Relaxed structures: Cmce LaOS(201) on P63/mmc MoTe2(0001)

1 cell of LaOS(201) on 5 of MoTe2(0001), with [010] along [1-100]; the film is strained by +3.6% and +0.0% in the plane and −1.7% along its normal. The learned potential PET-MAD placed the film on the substrate, for up to three pairs of terminations. DFT then relaxed up to 6 Å on each side of the interface, with the rest of the substrate held and the rest of the film rigid, and the same atoms of each slab alone.

The interface (18 La, 20 Mo, 18 O, 18 S and 40 Te atoms), relaxed in r2SCAN+rVV10:
114
Lattice="0 6.1415 0 -8.8645 -3.0708 0 0 0 60.48" pbc="T T F"
Te -7.097 -2.047 6.712
Te -5.324 1.024 6.712
Te -1.778 1.024 6.712
Te -3.551 4.094 6.712
Te -0.005 4.094 6.712
Mo -5.326 -1.023 8.502
Mo -7.099 2.048 8.502
Mo -3.553 2.048 8.502
Mo -0.007 2.048 8.502
Mo -1.78 5.119 8.502
Te -7.098 -2.047 10.296
Te -5.325 1.024 10.296
Te -1.779 1.024 10.296
Te -3.552 4.094 10.296
Te -0.006 4.094 10.296
Te -5.319 -1.024 13.773
Te -7.092 2.047 13.773
Te -3.546 2.047 13.773
Te 0 2.047 13.773
Te -1.773 5.118 13.773
Mo -7.092 -2.047 15.569
Mo -5.319 1.024 15.569
Mo -1.773 1.024 15.569
Mo -3.546 4.094 15.569
Mo 0 4.094 15.569
Te -5.319 -1.024 17.364
Te -7.092 2.047 17.364
Te -3.546 2.047 17.364
Te 0 2.047 17.364
Te -1.773 5.118 17.364
Te -7.092 -2.047 20.893
Te -5.319 1.024 20.893
Te -1.773 1.024 20.893
Te -3.546 4.094 20.893
Te 0 4.094 20.893
Mo -5.319 -1.024 22.688
Mo -7.092 2.047 22.688
Mo -3.546 2.047 22.688
Mo 0 2.047 22.688
Mo -1.773 5.118 22.688
Te -7.092 -2.047 24.484
Te -5.319 1.024 24.484
Te -1.773 1.024 24.484
Te -3.546 4.094 24.484
Te 0 4.094 24.484
Te -5.34 -1.03 27.969
Te -7.116 2.055 27.989
Te -3.561 2.051 27.967
Te -0.007 2.054 27.968
Te -1.786 5.121 27.973
Mo -7.114 -2.027 29.784
Mo -5.331 1.011 29.753
Mo -1.777 1.04 29.754
Mo -3.563 4.101 29.765
Mo -0.029 4.083 29.774
Te -7.109 2.041 31.546
Te -3.565 2.04 31.544
Te -1.792 5.142 31.547
Te -5.324 -1.021 31.566
Te -0.023 2.047 31.591
O -7.078 -1.857 34.432
S -2.75 3.955 34.457
La -5.47 2.859 34.7
S -2.616 2.479 35.948
La -7.4 -0.576 36.167
O -5.7 1.078 36.281
O -5.481 4.21 36.637
La -3.617 -0.524 36.84
S -0.603 4.904 37
S -8.514 -2.756 38.064
La -5.375 2.573 38.333
O -3.531 1.043 38.611
O -3.555 4.15 38.754
La -1.69 2.694 38.981
S -7.485 0.305 39.19
S -6.44 -1.174 40.264
La -3.403 -0.409 40.534
O -1.561 1.16 40.85
O -1.56 4.235 40.847
La -8.567 2.647 41.158
S -5.486 1.894 41.388
S -4.515 3.416 42.459
La -1.43 2.661 42.694
O -8.434 -1.998 43.006
O -8.437 1.069 43.007
La -6.594 -0.424 43.318
S -3.564 0.352 43.584
S -2.482 4.967 44.596
La -8.31 2.661 44.867
O -6.468 -1.911 45.182
O -6.466 1.164 45.18
La -4.609 2.647 45.49
S -1.529 1.894 45.72
S -0.557 3.416 46.792
La -6.337 -0.41 47.027
O -4.479 1.069 47.34
O -4.477 4.143 47.339
La -2.636 -0.424 47.651
S -8.47 -2.718 47.916
S -7.438 1.906 48.979
La -4.381 2.683 49.218
O -2.528 4.268 49.488
O -2.472 1.173 49.569
La -0.658 2.661 49.752
S -6.473 -1.177 50.017
S -5.461 0.365 51.054
La -2.47 -0.36 51.35
O -0.671 4.119 51.599
O -0.362 1.053 51.852
La -7.48 2.458 52.013
S -4.424 3.431 52.248
S -3.343 1.957 53.301
La -0.492 2.777 53.406
O -7.953 1.281 53.79

The strained slab of Cmce LaOS(201) alone (18 La, 18 O and 18 S atoms), relaxed in r2SCAN+rVV10:
54
Lattice="0 6.1415 0 -8.8645 -3.0708 0 0 0 33.6" pbc="T T F"
S -2.901 4.004 7.075
O -7.071 -1.817 7.176
La -5.521 2.876 7.461
S -2.652 2.589 8.621
La -7.416 -0.567 8.921
O -5.715 1.08 9.043
O -5.507 4.204 9.388
La -3.618 -0.553 9.56
S -0.622 4.892 9.742
S -8.531 -2.756 10.797
La -5.382 2.559 11.069
O -3.526 1.042 11.33
O -3.567 4.146 11.497
La -1.705 2.696 11.708
S -7.5 0.312 11.941
S -6.447 -1.17 12.993
La -3.41 -0.405 13.263
O -1.568 1.164 13.579
O -1.567 4.239 13.577
La -8.574 2.651 13.887
S -5.494 1.899 14.117
S -4.522 3.42 15.188
La -1.437 2.665 15.424
O -8.441 -1.994 15.735
O -8.444 1.074 15.737
La -6.601 -0.42 16.047
S -3.571 0.357 16.313
S -2.489 4.972 17.326
La -8.317 2.666 17.596
O -6.475 -1.906 17.911
O -6.474 1.169 17.909
La -4.617 2.651 18.22
S -1.536 1.899 18.45
S -0.565 3.42 19.521
La -6.344 -0.406 19.756
O -4.486 1.074 20.069
O -4.484 4.148 20.068
La -2.643 -0.42 20.38
S -8.478 -2.714 20.645
S -7.445 1.91 21.708
La -4.388 2.688 21.947
O -2.535 4.272 22.218
O -2.479 1.177 22.298
La -0.665 2.665 22.482
S -6.48 -1.173 22.746
S -5.468 0.369 23.783
La -2.478 -0.356 24.079
O -0.678 4.123 24.328
O -0.369 1.057 24.581
La -7.487 2.462 24.742
S -4.431 3.435 24.977
S -3.35 1.961 26.03
La -0.499 2.781 26.136
O -7.96 1.285 26.519
